Relaxed point defects in Bi6MoO12 (R-3)

Each is one defect in a periodic cell, named by the atoms that it adds and removes. Nearby atoms may have rearranged, and its site needn't be the most stable one. Unless it was free, the lattice is the bulk crystal's, which may come from another functional.

One interstitial H atom (Bi24HMo4O48, charge +1), loosely relaxed in r2SCAN:
77
Lattice="-5.2037 9.0131 0 5.2037 9.0131 0 0 6.0087 -12.4721" pbc="T T T"
Bi 1.485 13.754 -12.372
Bi -2.268 12.455 -12.349
Bi 0.784 9.785 -12.217
O -0.644 13.864 -11.984
O -1.276 10.524 -11.93
O 1.906 11.653 -11.94
O -4.627 13.505 -11.392
O 3.719 15.336 -11.356
O -4.07 16.259 -11.393
O 1.538 17.682 -10.45
O -1.125 16.875 -10.419
O -0.488 19.573 -10.418
O 0.63 10.174 -9.875
O -1.941 12.396 -9.916
O 1.254 13.512 -9.888
Bi -1.538 10.293 -9.462
Bi 2.263 11.622 -9.421
Bi -0.773 14.223 -9.4
Mo -0.009 18.027 -9.352
Bi 1.51 7.753 -9.276
Bi -4.443 12.844 -9.274
Bi 2.915 15.411 -9.278
O -0.656 7.829 -8.842
O 3.909 13.514 -8.827
O -3.301 14.666 -8.816
O 0.444 16.472 -8.296
O 1.109 19.187 -8.276
O -1.546 18.396 -8.238
O -1.074 10.924 -7.351
O 1.558 11.723 -7.317
O -0.481 13.636 -7.303
O -4.586 13.175 -6.751
O 3.247 15.378 -6.782
O 1.206 7.497 -6.69
Bi -0.879 8.227 -6.491
Bi 3.683 13.263 -6.313
Bi -2.967 14.593 -6.333
Bi 2.918 9.425 -6.157
Bi -3.729 10.772 -6.157
Mo -0.003 12.038 -6.219
Bi 0.733 15.832 -6.164
O -3.299 8.658 -5.76
O 4.542 10.838 -5.708
O -1.305 16.543 -5.691
O -1.566 12.427 -5.153
O 1.097 13.27 -5.166
O 0.452 10.584 -5.125
H 0.625 7.49 -4.693
O -0.269 7.637 -4.314
O -1.063 4.874 -4.19
O 1.539 5.678 -4.184
O 3.273 9.357 -3.599
O -3.957 10.479 -3.644
O 0.629 16.208 -3.623
Bi -2.958 8.61 -3.203
Bi 4.412 11.157 -3.203
Bi -1.51 16.253 -3.21
Mo 0.038 5.827 -2.966
Bi 0.765 9.893 -2.98
Bi -2.25 12.436 -3.037
Bi 1.488 13.808 -3.049
O -1.283 10.551 -2.6
O 1.916 11.703 -2.613
O -0.639 13.847 -2.602
O -1.49 6.408 -2.071
O 0.446 4.373 -1.986
O 1.129 7.092 -2.013
O -0.439 1.516 -1.076
O 4.163 7.848 -1.076
O -3.594 8.672 -1.089
O 0.63 10.205 -0.531
O -1.933 12.375 -0.495
O 1.252 13.504 -0.505
Bi -1.526 10.256 -0.062
Bi 2.246 11.627 -0.087
Bi -0.789 14.181 -0.065
Mo 0.003 18.019 -0.014

One interstitial H atom (Bi24HMo4O48, charge -1), loosely relaxed in r2SCAN:
77
Lattice="-5.2037 9.0131 0 5.2037 9.0131 0 0 6.0087 -12.4721" pbc="T T T"
Mo -5.179 15.017 -12.465
Bi 0.753 9.836 -12.387
Bi 1.529 13.755 -12.356
Bi -2.246 12.441 -12.339
O -1.282 10.526 -11.966
O 1.929 11.638 -12.017
O -0.62 13.865 -11.991
O 3.698 15.412 -11.426
O -4.049 16.103 -11.417
O 0.437 22.476 -11.446
O 1.439 17.619 -10.471
O -0.568 19.444 -10.453
O -1.221 16.758 -10.394
O 0.562 10.199 -9.867
O -1.87 12.422 -9.868
O 1.368 13.465 -9.918
Bi -1.518 10.281 -9.423
Bi 2.288 11.554 -9.406
Bi -0.693 14.237 -9.414
Mo -0.023 17.984 -9.397
H -0.025 5.9 -9.349
Bi 1.564 7.804 -9.193
Bi -4.421 13.126 -9.185
Bi 3.144 15.311 -9.183
O -2.896 14.757 -8.663
O -0.761 8.105 -8.648
O 3.75 13.163 -8.595
O 0.458 16.391 -8.308
O -1.76 18.214 -8.288
O 0.869 19.109 -8.221
O -1.102 10.853 -7.3
O 1.565 11.622 -7.287
O -0.41 13.559 -7.279
O 1.27 7.505 -6.781
O -4.568 13.303 -6.768
O 3.361 15.338 -6.774
Bi -0.794 8.235 -6.354
Bi 3.68 13.193 -6.267
Bi -2.872 14.632 -6.275
Bi 2.916 9.425 -6.165
Mo 0.004 12.011 -6.207
Bi 0.765 15.826 -6.205
Bi -3.716 10.75 -6.137
O -3.293 8.645 -5.825
O 4.554 10.856 -5.78
O -1.242 16.559 -5.729
O 0.458 10.485 -5.119
O -1.548 12.376 -5.127
O 1.105 13.162 -5.111
O 1.536 5.611 -4.157
O -0.422 7.526 -4.152
O -1.135 4.858 -4.113
O -3.933 10.463 -3.725
O 3.322 9.367 -3.595
O 0.655 16.169 -3.628
Bi -2.914 8.566 -3.199
Bi 4.449 11.195 -3.175
Bi -1.488 16.271 -3.181
Mo -0.003 6.022 -3.1
Bi 0.779 9.815 -3.005
Bi -2.265 12.416 -3.001
Bi 1.524 13.792 -3.01
O -1.271 10.497 -2.609
O 1.942 11.656 -2.565
O -0.643 13.836 -2.577
O 0.469 4.437 -2.001
O -1.568 6.38 -1.988
O 1.105 7.174 -2.001
O -0.45 1.554 -1.102
O 4.131 7.817 -1.107
O -3.61 8.678 -1.142
O 0.631 10.191 -0.526
O -1.915 12.336 -0.53
O 1.253 13.483 -0.505
Bi -1.526 10.212 -0.064
Bi 2.261 11.59 -0.126
Bi -0.796 14.175 -0.101

One interstitial H atom (Bi24HMo4O48, charge +1), loosely relaxed in HSE06:
77
Lattice="-5.2037 9.0131 0 5.2037 9.0131 0 0 6.0087 -12.4721" pbc="T T T"
Bi -2.243 12.453 -12.361
Bi 1.461 13.727 -12.404
Bi 0.775 9.806 -12.216
O -0.635 13.842 -11.997
O -1.262 10.546 -11.935
O 1.878 11.657 -11.947
O 3.736 15.332 -11.361
O -4.08 16.243 -11.391
O 0.563 22.535 -11.388
O -1.106 16.883 -10.42
O 1.518 17.688 -10.449
O -0.488 19.551 -10.418
O 0.617 10.201 -9.882
O -1.913 12.393 -9.908
O 1.244 13.497 -9.879
Bi -1.527 10.316 -9.444
Bi 2.241 11.632 -9.399
Bi -0.759 14.2 -9.372
Mo -0.009 18.027 -9.352
Bi 1.5 7.723 -9.302
Bi -4.452 12.867 -9.292
Bi 2.944 15.409 -9.295
O -0.638 7.799 -8.843
O 3.922 13.53 -8.839
O -3.323 14.667 -8.818
O 0.444 16.494 -8.295
O 1.086 19.177 -8.278
O -1.533 18.382 -8.243
O -1.057 10.935 -7.353
O 1.541 11.73 -7.32
O -0.48 13.617 -7.305
O 3.266 15.373 -6.78
O 1.199 7.483 -6.686
O -4.597 13.203 -6.743
Bi -0.861 8.197 -6.486
Bi 3.701 13.291 -6.297
Bi -2.998 14.601 -6.313
Bi 2.95 9.423 -6.177
Bi -3.746 10.747 -6.17
Mo -0.003 12.033 -6.218
Bi 0.73 15.861 -6.183
O -3.321 8.662 -5.767
O 4.55 10.819 -5.714
O -1.283 16.568 -5.692
O -1.546 12.412 -5.156
O 1.082 13.254 -5.168
O 0.454 10.602 -5.137
H 0.613 7.505 -4.645
O -0.296 7.64 -4.315
O -1.048 4.889 -4.19
O 1.519 5.693 -4.184
O 3.296 9.355 -3.584
O -3.97 10.462 -3.64
O 0.628 16.225 -3.616
Bi -2.985 8.618 -3.178
Bi 4.428 11.125 -3.182
Bi -1.488 16.275 -3.204
Bi -2.224 12.433 -3.059
Bi 1.47 13.785 -3.074
Mo 0.034 5.818 -2.965
Bi 0.752 9.916 -2.993
O -1.271 10.568 -2.61
O 1.893 11.706 -2.62
O -0.631 13.825 -2.612
O -1.474 6.385 -2.064
O 0.452 4.394 -1.995
O 1.111 7.09 -2.025
O -0.433 1.497 -1.071
O 4.185 7.861 -1.076
O -3.608 8.676 -1.081
O 0.621 10.226 -0.534
O -1.912 12.373 -0.484
O 1.237 13.484 -0.491
Bi 2.215 11.629 -0.072
Bi -1.515 10.28 -0.048
Bi -0.774 14.152 -0.047
Mo -0.001 18.014 -0.02

One interstitial H atom (Bi24HMo4O48, charge -1), loosely relaxed in HSE06:
77
Lattice="-5.2037 9.0131 0 5.2037 9.0131 0 0 6.0087 -12.4721" pbc="T T T"
Bi 0.744 9.846 -12.436
Bi -2.229 12.442 -12.382
Bi 1.516 13.722 -12.371
Mo -5.171 15.018 -12.413
O -1.256 10.561 -11.959
O 1.917 11.635 -12.023
O -0.612 13.831 -11.964
O -4.032 16.084 -11.465
O 3.742 15.432 -11.448
O 0.443 22.508 -11.437
O 1.375 17.585 -10.477
O -0.599 19.393 -10.452
O -1.309 16.768 -10.381
O 1.351 13.431 -9.899
O 0.562 10.213 -9.825
O -1.878 12.423 -9.814
Bi -1.489 10.295 -9.437
Bi 2.268 11.565 -9.383
Bi -0.686 14.192 -9.415
Mo 0 17.986 -9.403
H -0.038 5.915 -9.347
Bi 1.697 7.825 -9.191
Bi -4.405 13.15 -9.148
Bi 3.206 15.307 -9.133
O -2.912 14.767 -8.663
O -0.822 8.124 -8.611
O 3.769 13.143 -8.556
O 0.402 16.417 -8.309
O -1.813 18.177 -8.265
O 0.823 19.098 -8.25
O -1.059 10.845 -7.29
O 1.558 11.66 -7.266
O -0.423 13.539 -7.27
O 1.276 7.521 -6.791
O -4.558 13.327 -6.776
O 3.411 15.318 -6.801
Bi -0.788 8.225 -6.399
Bi 3.708 13.187 -6.269
Mo -0.005 12.01 -6.222
Bi -2.897 14.656 -6.249
Bi 0.733 15.858 -6.229
Bi 2.935 9.421 -6.146
Bi -3.732 10.713 -6.119
O -3.303 8.637 -5.909
O 4.56 10.849 -5.851
O -1.237 16.57 -5.743
O 0.466 10.533 -5.104
O -1.552 12.376 -5.146
O 1.078 13.181 -5.108
O 1.53 5.603 -4.151
O -1.124 4.892 -4.099
O -0.383 7.507 -4.129
O -3.947 10.428 -3.773
O 3.363 9.372 -3.589
O 0.655 16.179 -3.645
Bi -2.938 8.548 -3.16
Mo -0.004 6.037 -3.128
Bi 4.489 11.182 -3.129
Bi 1.499 13.784 -3.058
Bi -1.465 16.313 -3.132
Bi 0.758 9.85 -3.023
Bi -2.236 12.421 -3.031
O -1.257 10.52 -2.642
O -0.633 13.811 -2.57
O 1.911 11.665 -2.543
O 0.457 4.402 -2.014
O -1.557 6.395 -1.989
O 1.097 7.127 -1.977
O -3.604 8.665 -1.161
O -0.426 1.566 -1.113
O 4.146 7.816 -1.099
O 0.608 10.217 -0.517
O -1.9 12.326 -0.54
O 1.237 13.466 -0.472
Bi 2.227 11.592 -0.165
Bi -0.799 14.141 -0.094
Bi -1.531 10.231 -0.042

One interstitial H atom (Bi24HMo4O48, atomic moments summing to 0.9 μB), relaxed in HSE06:
77
Lattice="-5.2037 9.0131 0 5.2037 9.0131 0 0 6.0087 -12.4721" pbc="T T T"
Bi -2.228 12.47 -12.362
Bi 1.497 13.732 -12.433
Bi 0.793 9.831 -12.329
O -0.607 13.844 -11.992
O -1.24 10.566 -11.943
O 1.891 11.666 -11.886
O -4.024 16.198 -11.396
O 0.595 22.494 -11.418
O 3.791 15.348 -11.348
O 1.503 17.677 -10.456
O -1.126 16.875 -10.411
O -0.497 19.543 -10.423
O -1.899 12.403 -9.927
O 0.611 10.218 -9.817
O 1.245 13.501 -9.799
Bi -1.509 10.323 -9.458
Bi 2.23 11.624 -9.413
Bi -0.75 14.211 -9.375
Bi 1.513 7.741 -9.319
Bi -4.448 12.882 -9.322
Bi 2.955 15.402 -9.285
Mo -0.018 18.034 -9.343
O 3.95 13.548 -8.914
O -0.631 7.806 -8.844
O -3.33 14.68 -8.824
O 0.438 16.484 -8.296
O 1.059 19.167 -8.276
O -1.544 18.37 -8.239
O -1.118 10.925 -7.34
O 1.485 11.698 -7.306
O -0.507 13.6 -7.301
O 3.282 15.368 -6.774
O 1.209 7.502 -6.687
O -4.606 13.213 -6.732
Bi -0.858 8.202 -6.501
Bi -3 14.602 -6.317
Bi 2.939 9.427 -6.155
Bi -3.741 10.77 -6.165
Mo -0.023 12.026 -6.229
Bi 3.701 13.271 -6.238
Bi 0.729 15.883 -6.174
O -3.323 8.677 -5.795
O 4.538 10.842 -5.709
O -1.283 16.578 -5.711
O -1.592 12.411 -5.16
O 1.049 13.246 -5.159
O 0.415 10.591 -5.13
H 0.612 7.49 -4.655
O -0.296 7.623 -4.325
O -1.119 4.65 -4.154
O 1.501 5.693 -4.208
O -3.953 10.501 -3.673
O 3.254 9.357 -3.609
O 0.621 16.26 -3.633
Bi -2.985 8.641 -3.191
Bi 4.431 11.191 -3.198
Bi -1.513 16.296 -3.188
Bi -2.237 12.444 -3.06
Bi 1.483 13.787 -3.088
Mo 0.021 5.848 -2.99
Bi 0.752 9.915 -2.99
O -1.278 10.573 -2.593
O 1.89 11.713 -2.616
O -0.621 13.817 -2.594
O -1.469 6.429 -2.12
O 0.459 4.309 -1.986
O 1.21 7.11 -1.975
O -0.393 1.499 -1.054
O 4.188 7.873 -1.077
O -3.582 8.679 -1.101
O 0.631 10.24 -0.531
O -1.913 12.379 -0.47
O 1.251 13.49 -0.467
Bi 2.217 11.636 -0.062
Bi -0.763 14.163 -0.059
Mo -5.186 9.025 -0.024
Bi -1.515 10.284 -0.048

One interstitial H atom (Bi12HMo2O24, net moment 1 μB), relaxed in r2SCAN with the lattice free:
39
Lattice="0.05 -5.9442 -6.2431 -5.177 3.0004 -6.2287 5.3826 3.0619 -6.3701" pbc="T T T"
O -0.99 -1.392 -15.188
O -0.362 1.941 -15.172
O 2.074 -0.215 -15.107
O -1.649 0.45 -13.096
O 0.837 -1.665 -12.912
O 1.486 1.631 -12.947
Bi 2.515 -0.24 -12.782
Bi -1.286 -1.62 -12.604
Bi -0.519 2.28 -12.555
Mo -5.11 -2.928 -12.445
O 3.961 -2.58 -11.464
O 0.758 4.432 -11.464
O -3.966 -1.687 -11.351
H 1.195 -1.215 -10.947
O 1.712 -0.491 -10.557
O -0.932 -1.025 -10.501
O -0.243 1.614 -10.433
Bi 3.955 1.338 -9.481
Bi -0.612 -3.729 -9.373
Bi -2.917 2.65 -9.428
Bi 0.947 3.888 -9.407
Bi 3.229 -2.489 -9.322
Bi -3.661 -1.185 -9.323
Mo -0.031 0.125 -9.259
O 0.505 -1.475 -8.322
O -1.474 0.491 -8.275
O 1.268 1.128 -8.31
O 4.251 1.825 -7.45
O -0.431 -4.31 -7.317
O -3.655 2.675 -7.313
Bi 0.836 -2.103 -6.214
Bi 1.617 1.767 -6.219
Bi -2.177 0.481 -5.99
O -1.168 -1.423 -5.853
O -0.485 1.837 -5.815
O 1.973 -0.288 -5.677
O -1.783 0.385 -3.686
O 0.663 -1.754 -3.62
O 1.333 1.544 -3.561

Zn in place of one Bi atom (Bi23Mo4O48Zn, charge -1), relaxed in r2SCAN:
76
Lattice="-5.2037 9.0131 0 5.2037 9.0131 0 0 6.0087 -12.4721" pbc="T T T"
Bi 0.749 9.815 -12.428
Bi 1.462 13.765 -12.401
Mo -5.161 15.019 -12.43
Bi -2.302 12.453 -12.341
O -0.679 13.902 -12.051
O 1.833 11.661 -11.971
O -1.299 10.505 -11.871
O 3.66 15.328 -11.43
O 0.49 22.451 -11.401
O -4.132 16.147 -11.347
O -0.974 16.892 -10.513
O 1.674 17.701 -10.455
O -0.41 19.567 -10.411
O -1.923 12.417 -9.876
O 1.177 13.504 -9.948
O 0.609 10.179 -9.779
Bi 2.197 11.643 -9.475
Bi -1.556 10.247 -9.449
Bi -0.831 14.259 -9.403
Mo 0.008 18.022 -9.358
Bi 2.873 15.427 -9.27
Bi -4.471 12.827 -9.221
Bi 1.325 7.816 -9.097
O -0.787 7.887 -8.9
O 3.882 13.488 -8.891
O -3.373 14.693 -8.829
O 0.53 16.454 -8.36
O 1.184 19.154 -8.27
O -1.479 18.334 -8.248
O 1.496 11.87 -7.377
O -1.114 11.084 -7.321
O -0.452 13.834 -7.277
O 3.094 15.201 -6.855
O 0.968 7.521 -6.763
O -4.643 13.198 -6.781
Bi 3.62 13.168 -6.306
Bi -3.082 14.681 -6.322
Zn -0.944 7.649 -6.216
Bi -3.539 10.667 -6.166
Mo -0.041 12.106 -6.24
Bi 0.78 15.748 -6.203
Bi 2.997 9.401 -6.099
O -2.834 8.626 -5.762
O -1.354 16.497 -5.776
O -0.497 19.659 -5.728
O 1.113 13.495 -5.213
O 0.541 10.813 -5.087
O -1.548 12.546 -5.149
O -1.195 4.773 -4.181
O 1.492 5.547 -4.177
O -0.534 7.415 -4.238
O -3.858 10.47 -3.665
O 0.659 16.271 -3.696
O 3.289 9.366 -3.641
Bi -2.865 8.592 -3.234
Bi 4.513 11.19 -3.212
Bi -1.465 16.265 -3.176
Mo -0.058 6.025 -3.141
Bi 1.551 13.832 -3.073
Bi 0.802 9.938 -3.009
Bi -2.276 12.511 -3.026
O 1.952 11.717 -2.668
O -1.243 10.59 -2.608
O -0.632 13.902 -2.565
O 0.433 4.351 -2.036
O -1.572 6.279 -1.994
O 1.041 7.126 -2.047
O -0.411 1.492 -1.111
O 4.14 7.775 -1.101
O -3.597 8.633 -1.075
O 0.651 10.216 -0.605
O -1.944 12.402 -0.519
O 1.262 13.503 -0.498
Bi -1.503 10.274 -0.133
Bi 2.29 11.637 -0.064
Bi -0.751 14.218 -0.08

Zn in place of one Bi atom (Bi23Mo4O48Zn, charge +1), loosely relaxed in r2SCAN:
76
Lattice="-5.2037 9.0131 0 5.2037 9.0131 0 0 6.0087 -12.4721" pbc="T T T"
Mo 0.009 6.029 -12.396
Bi 0.746 9.838 -12.444
Bi -2.329 12.421 -12.385
Bi 1.441 13.771 -12.444
O 1.818 11.674 -12.02
O -0.692 13.89 -11.987
O -1.29 10.531 -11.828
O 3.596 15.292 -11.48
O 0.45 22.476 -11.391
O -4.198 16.139 -11.31
O -0.947 16.791 -10.468
O -0.421 19.496 -10.391
O 1.641 17.584 -10.344
O 1.252 13.561 -9.997
O -1.943 12.361 -9.765
O 0.634 10.196 -9.717
Bi 2.206 11.687 -9.48
Bi -0.811 14.251 -9.506
Bi -1.506 10.257 -9.42
Mo 0.021 18.083 -9.409
Bi -4.448 12.848 -9.215
Bi 2.841 15.458 -9.233
Bi 1.405 7.811 -9.08
O -3.33 14.672 -8.792
O 3.894 13.489 -8.733
O -0.691 7.803 -8.598
O 0.672 16.163 -8.214
O -1.412 18.129 -8.209
O 1.138 19.116 -8.244
O 1.61 11.985 -7.385
O -0.594 13.614 -7.37
O -0.932 10.853 -7.182
O -4.561 13.13 -6.78
O 3.006 15.296 -6.786
O 1.273 7.466 -6.715
Zn -0.658 7.452 -6.447
Bi 3.562 13.124 -6.385
Bi -2.931 14.538 -6.379
Mo -0.087 12.151 -6.3
Bi 0.921 15.876 -6.153
Bi 3.033 9.323 -6.074
Bi -3.683 10.749 -6.145
O 4.605 10.789 -5.837
O -1.116 16.419 -5.79
O -3.257 8.627 -5.705
O 1.064 13.915 -5.363
O -1.486 12.535 -5.13
O 0.882 11.251 -4.961
O -0.602 7.328 -4.404
O 1.39 5.492 -4.238
O -1.313 4.708 -4.114
O 3.363 9.329 -3.717
O -3.863 10.533 -3.68
O 0.73 16.194 -3.717
Mo -0.092 5.998 -3.265
Bi -2.88 8.646 -3.208
Bi 4.49 11.256 -3.151
Bi -1.416 16.227 -3.198
Bi 0.867 10.065 -3.058
Bi -2.301 12.488 -2.958
Bi 1.674 13.898 -3.039
O -1.198 10.629 -2.633
O 2.113 11.709 -2.452
O -0.692 13.965 -2.47
O -1.811 6.237 -2.071
O 0.794 7.088 -2.066
O 0.37 4.307 -2.047
O -0.526 1.506 -1.076
O -3.683 8.7 -1.12
O -1.064 16.674 -1.124
O 0.661 10.235 -0.621
O -1.971 12.389 -0.544
O 1.291 13.565 -0.507
Bi -0.784 14.3 -0.221
Bi -1.463 10.28 -0.114
Bi 2.311 11.633 -0.073

Zn in place of one Bi atom (Bi23Mo4O48Zn, atomic moments summing to 0.9 μB), loosely relaxed in r2SCAN:
76
Lattice="-5.2037 9.0131 0 5.2037 9.0131 0 0 6.0087 -12.4721" pbc="T T T"
Bi 0.762 9.827 -12.453
Mo 0.004 6.02 -12.418
Bi 1.496 13.768 -12.439
Bi -2.271 12.423 -12.345
O 1.843 11.669 -12
O -0.663 13.898 -11.993
O -1.271 10.523 -11.867
O 3.585 15.365 -11.449
O 0.43 22.492 -11.384
O -4.191 16.153 -11.328
O -0.968 16.767 -10.48
O 1.66 17.605 -10.397
O -0.429 19.45 -10.42
O 1.253 13.549 -9.957
O -1.91 12.377 -9.837
O 0.633 10.19 -9.74
Bi 2.216 11.674 -9.47
Bi -0.779 14.265 -9.464
Bi -1.506 10.261 -9.435
Mo 0.02 18.028 -9.38
Bi 2.859 15.464 -9.265
Bi -4.463 12.862 -9.206
Bi 1.402 7.803 -9.124
O 3.889 13.497 -8.788
O -3.336 14.678 -8.834
O -0.698 7.817 -8.648
O 0.607 16.279 -8.317
O 1.141 19.103 -8.255
O -1.44 18.175 -8.222
O 1.601 11.91 -7.371
O -1.02 10.975 -7.282
O -0.455 13.726 -7.303
O -4.602 13.188 -6.788
O 3.042 15.267 -6.784
O 1.251 7.483 -6.739
Zn -0.651 7.407 -6.418
Mo -0.051 12.127 -6.282
Bi 3.571 13.145 -6.33
Bi -2.944 14.571 -6.325
Bi 0.833 15.803 -6.197
Bi 2.988 9.347 -6.075
Bi -3.695 10.716 -6.145
O 4.599 10.776 -5.807
O -3.287 8.629 -5.674
O -1.243 16.45 -5.737
O 1.149 13.654 -5.247
O 0.729 10.966 -5.059
O -1.481 12.538 -5.137
O -0.549 7.375 -4.364
O 1.474 5.53 -4.222
O -1.223 4.745 -4.139
O 3.315 9.356 -3.682
O -3.887 10.553 -3.663
O 0.668 16.199 -3.627
Bi -2.932 8.64 -3.27
Mo -0.072 6.038 -3.217
Bi -1.474 16.263 -3.169
Bi 4.474 11.268 -3.149
Bi 0.825 10.001 -3.038
Bi -2.275 12.489 -2.991
Bi 1.593 13.893 -3.045
O -1.228 10.6 -2.639
O 1.997 11.74 -2.573
O -0.627 13.912 -2.489
O 0.438 4.316 -2.059
O 0.991 7.123 -2.091
O -1.599 6.294 -2.022
O -0.525 1.552 -1.071
O 4.061 7.749 -1.078
O -3.736 8.708 -1.132
O 0.654 10.22 -0.611
O -1.933 12.384 -0.527
O 1.29 13.545 -0.447
Bi -0.756 14.239 -0.163
Bi -1.469 10.258 -0.116
Bi 2.298 11.62 -0.064
